Relaxed surfaces of Si3V2As (P4/nmm)

Miller indices refer to the conventional cell with roughly a = 3.2 Å, c = 15.5 Å. A slab's termination, or an adsorbate's site, needn't be the most stable one. Unless it was free, the lattice is the bulk crystal's, which may come from another functional.

A (001) slab (2 As, 6 Si and 4 V atoms), relaxed in r2SCAN:
12
Lattice="3.1704 0 0 0 3.1704 0 0 0 28.4543" pbc="T T F"
As 2.378 2.378 7.232
V 0.793 0.793 8.451
Si 2.378 2.378 9.781
Si 0.793 0.793 11.052
V 2.378 2.378 12.304
Si 0.793 0.793 13.574
Si 2.378 2.378 14.881
V 0.793 0.793 16.15
Si 2.378 2.378 17.403
Si 0.793 0.793 18.674
V 2.378 2.378 20.003
As 0.793 0.793 21.222
